Relaxed structures from a DFT study of the aqueous cleavage of the Ga-O bond of [Ga(OH)3-OSi(OH)3]⁻ (a cluster model of a silicate of Ga) by HF; 3 further explicit waters

They can include metastable forms and fragments. Learned potentials proposed many of the starting structures.

The reactants' complex (1 F, 1 Ga, 13 H, 10 O and 1 Si atoms, charge -1, singlet), relaxed in B3LYP-D4 in a continuum of water:
26
pbc="F F F"
O -0.502 -0.65 -1.772
Si -1.876 -0.392 -0.891
O -2.243 -1.768 -0.09
O -3.174 -0.206 -1.889
O -1.693 0.891 0.066
Ga -0.471 1.497 1.298
O 0.638 -0.011 1.809
O 0.637 2.691 0.422
O -1.214 2.205 2.818
F -0.407 -2.238 1.673
O 1.077 -2.681 -0.534
O 1.432 1.255 -1.676
O 2.631 -0.477 0.137
H 0.172 0.076 -1.801
H -1.594 -2.016 0.628
H -3.175 0.556 -2.485
H 0.176 -0.942 1.807
H 1.448 -0.123 1.216
H -1.859 1.6 3.215
H 0.582 -2.656 0.32
H 1.359 3.015 0.981
H 0.541 -2.096 -1.111
H 1.181 1.907 -0.962
H 1.715 1.772 -2.445
H 2.386 0.133 -0.594
H 2.234 -1.34 -0.136

The products' complex (1 F, 1 Ga, 13 H, 10 O and 1 Si atoms, charge -1, singlet), relaxed in B3LYP-D4 in a continuum of water:
26
pbc="F F F"
O -2.14 -0.527 0.668
Si -1.702 0.934 1.238
O -3.128 1.645 1.648
O -0.877 1.777 0.095
O -0.795 0.899 2.591
Ga 0.999 -1.93 -0.912
O 2.187 -0.613 -1.429
O -0.764 -1.519 -1.38
O 1.225 -2.154 0.909
F 1.393 -3.506 -1.773
O -1.133 0.93 -2.431
O 1.738 0.127 2.27
O 1.934 1.696 -0.014
H -1.631 -0.931 -0.091
H -3.091 2.447 2.189
H -1.02 1.543 -0.865
H 2.17 -0.467 -2.387
H -1.215 -2.258 -1.815
H 0.466 -2.602 1.311
H -0.964 -0.015 -2.173
H -0.358 1.197 -2.948
H 0.161 0.612 2.512
H 1.585 -0.739 1.807
H 1.955 0.743 1.53
H 0.962 1.822 0.032
H 2.041 0.889 -0.582

An intermediate (1 F, 1 Ga, 13 H, 10 O and 1 Si atoms, charge -1, singlet), relaxed in B3LYP-D4 in a continuum of water:
26
pbc="F F F"
O -0.007 2.221 1.185
Si -1.13 1.558 0.197
O -2.422 2.583 0.158
O -1.677 0.168 0.89
O -0.558 1.291 -1.286
Ga 0.361 -0.061 -2.124
O -0.862 -1.366 -2.617
O 1.715 -0.656 -0.994
O 2.196 -0.608 3.046
F 1.112 0.655 -3.633
O 0.452 -1.688 1.241
O -2.853 -1.509 -0.831
O 2.464 1.18 0.896
H 0.924 1.878 1.09
H -2.288 3.459 -0.231
H -2.194 -0.44 0.29
H -0.44 -2.213 -2.825
H 2.382 -1.197 -1.444
H 1.697 -0.205 3.772
H 1.512 -1.047 2.477
H 0.952 -1.428 0.43
H -0.323 -1.087 1.228
H -3.643 -1.144 -1.258
H -2.145 -1.499 -1.535
H 2.284 0.533 0.17
H 2.49 0.622 1.706

An intermediate (1 F, 1 Ga, 13 H, 10 O and 1 Si atoms, charge -1, singlet), relaxed in B3LYP-D4 in a continuum of water:
26
pbc="F F F"
O 1.43 0.815 -2.377
Si 1.195 -0.663 -1.74
O 2.415 -1.159 -0.785
O 1.121 -1.842 -2.877
O -0.227 -0.526 -0.91
Ga -1.253 1.282 0.025
O -0.068 0.983 1.462
O -2.752 0.171 -0.095
O -0.616 2.143 -1.513
F -2.099 2.791 0.798
O 2.553 0.512 1.298
O -1.711 -2.277 0.396
O -0.25 -1.464 2.606
H 0.699 1.464 -2.12
H 2.568 -0.576 0.01
H 0.481 -1.739 -3.596
H -0.233 1.651 2.145
H -3.498 0.577 0.369
H -0.645 3.105 -1.405
H -0.658 -1.33 -0.499
H 3.01 1.333 1.065
H 1.585 0.756 1.359
H -1.235 -2.137 1.248
H -2.301 -1.484 0.324
H 0.648 -1.828 2.603
H -0.159 -0.557 2.206
